Relaxed structures: Im-3m Ta(100) on Pnma SrGd2O4(001)

3 cells of Ta(100) on 1 of SrGd2O4(001), with [001] along [010]; the film is strained by +4.8% and +1.7% in the plane and −4.3% along its normal. The learned potential PET-MAD placed the film on the substrate, for up to three pairs of terminations. DFT then relaxed up to 6 Å on each side of the interface, with the rest of the substrate held and the rest of the film rigid, and the same atoms of each slab alone.

The interface (16 Gd, 32 O, 8 Sr and 21 Ta atoms), relaxed in r2SCAN+rVV10:
77
Lattice="3.4505 0 0 0 10.0542 0 0 0 48" pbc="T T F"
O 0.864 5.298 7.269
O 2.588 2.175 7.897
Sr 0.863 7.497 8.028
Gd 2.589 4.376 8.194
Gd 0.863 0.983 8.394
O 2.588 9.358 8.49
O 2.588 6.479 9.512
O 0.862 3.813 9.878
O 0.863 0.709 10.529
Gd 2.588 9.222 10.915
Gd 0.862 5.779 10.959
Sr 2.587 2.591 11.295
O 0.863 7.955 11.723
O 2.588 5.135 12.16
O 2.588 0.107 12.957
O 0.863 2.873 13.403
Sr 2.588 7.541 13.764
Gd 0.863 0.748 14.206
Gd 2.588 4.195 14.228
O 0.863 5.755 14.603
O 0.863 8.743 15.338
O 2.588 1.311 15.77
O 2.588 4.299 16.505
Gd 0.863 5.859 16.88
Gd 2.588 9.307 16.902
Sr 0.863 2.513 17.344
O 2.588 7.181 17.705
O 0.863 9.947 18.151
O 0.863 4.92 18.948
O 2.588 2.154 19.393
Sr 0.863 7.54 19.754
Gd 0.863 0.832 20.218
Gd 2.588 4.28 20.196
O 2.588 9.326 20.593
O 2.588 6.338 21.328
O 0.863 3.716 21.761
O 0.863 0.728 22.495
Gd 0.863 5.775 22.892
Gd 2.588 9.222 22.87
Sr 2.588 2.514 23.334
O 0.863 7.9 23.695
O 2.588 5.135 24.141
O 2.647 0.131 24.879
O 0.835 2.935 25.368
Sr 2.612 7.548 25.747
Gd 0.933 0.781 26.103
Gd 2.526 4.232 26.224
O 0.785 5.772 26.682
O 1.012 8.807 27.256
O 2.664 1.359 27.597
O 2.419 4.327 28.574
Gd 2.853 9.335 28.791
Gd 0.653 5.824 29.009
Sr 0.761 2.517 29.124
O 2.36 7.239 29.556
O 1.171 0.309 29.828
Ta 2.118 7.385 31.636
Ta 1.849 0.491 31.705
Ta 2.078 3.951 31.856
Ta 0.363 5.686 33.037
Ta 0.289 2.224 33.116
Ta 0.284 8.958 33.199
Ta 2.06 3.975 34.726
Ta 2.056 7.274 34.748
Ta 2.028 0.605 34.786
Ta 0.327 2.279 36.358
Ta 0.327 5.63 36.358
Ta 0.327 8.982 36.358
Ta 2.052 0.603 37.957
Ta 2.052 3.954 37.957
Ta 2.052 7.306 37.957
Ta 0.323 2.276 39.588
Ta 0.323 5.627 39.588
Ta 0.323 8.978 39.588
Ta 2.046 0.601 40.942
Ta 2.046 3.952 40.942
Ta 2.046 7.304 40.942

The slab of Pnma SrGd2O4(001) alone (16 Gd, 32 O and 8 Sr atoms), relaxed in r2SCAN+rVV10:
56
Lattice="3.4505 0 0 0 10.0542 0 0 0 35.84" pbc="T T F"
O 0.864 5.298 6.665
O 2.588 2.175 7.293
Sr 0.863 7.497 7.424
Gd 2.589 4.376 7.59
Gd 0.863 0.983 7.79
O 2.588 9.358 7.886
O 2.588 6.479 8.907
O 0.862 3.813 9.274
O 0.863 0.709 9.925
Gd 2.588 9.222 10.311
Gd 0.862 5.779 10.355
Sr 2.587 2.591 10.691
O 0.863 7.955 11.118
O 2.588 5.135 11.556
O 2.588 0.107 12.353
O 0.863 2.873 12.799
Sr 2.588 7.541 13.16
Gd 0.863 0.748 13.602
Gd 2.588 4.195 13.624
O 0.863 5.755 13.999
O 0.863 8.743 14.733
O 2.588 1.311 15.166
O 2.588 4.299 15.901
Gd 0.863 5.859 16.276
Gd 2.588 9.307 16.298
Sr 0.863 2.513 16.74
O 2.588 7.181 17.101
O 0.863 9.947 17.546
O 0.863 4.92 18.343
O 2.588 2.154 18.789
Sr 0.863 7.54 19.15
Gd 0.863 0.832 19.614
Gd 2.588 4.28 19.592
O 2.588 9.326 19.989
O 2.588 6.338 20.724
O 0.863 3.716 21.156
O 0.863 0.728 21.891
Gd 0.863 5.775 22.288
Gd 2.588 9.222 22.266
Sr 2.588 2.514 22.73
O 0.863 7.9 23.091
O 2.588 5.135 23.537
O 2.588 0.15 24.285
O 0.863 2.934 24.755
Sr 2.588 7.604 25.163
Gd 0.863 0.759 25.534
Gd 2.588 4.188 25.604
O 0.862 5.777 25.981
O 0.863 8.817 26.649
O 2.588 1.503 26.996
O 2.588 4.355 28.044
Gd 0.863 6.053 28.148
Gd 2.588 9.421 28.343
Sr 0.863 2.509 28.496
O 2.588 7.236 28.748
O 0.863 0.332 29.271

The strained slab of Im-3m Ta(100) alone (21 Ta atoms), relaxed in r2SCAN+rVV10:
21
Lattice="3.4505 0 0 0 10.0542 0 0 0 22.4" pbc="T T F"
Ta 2.122 0.658 6.606
Ta 2.122 4.01 6.606
Ta 2.122 7.362 6.605
Ta 0.397 2.334 7.957
Ta 0.397 5.686 7.957
Ta 0.397 9.037 7.958
Ta 2.123 0.659 9.578
Ta 2.123 4.01 9.577
Ta 2.123 7.361 9.578
Ta 0.398 2.335 11.2
Ta 0.398 5.686 11.2
Ta 0.398 9.037 11.2
Ta 2.123 0.659 12.799
Ta 2.123 4.01 12.799
Ta 2.123 7.362 12.799
Ta 0.394 2.331 14.43
Ta 0.394 5.683 14.43
Ta 0.394 9.034 14.43
Ta 2.117 0.657 15.785
Ta 2.117 4.008 15.785
Ta 2.117 7.36 15.785
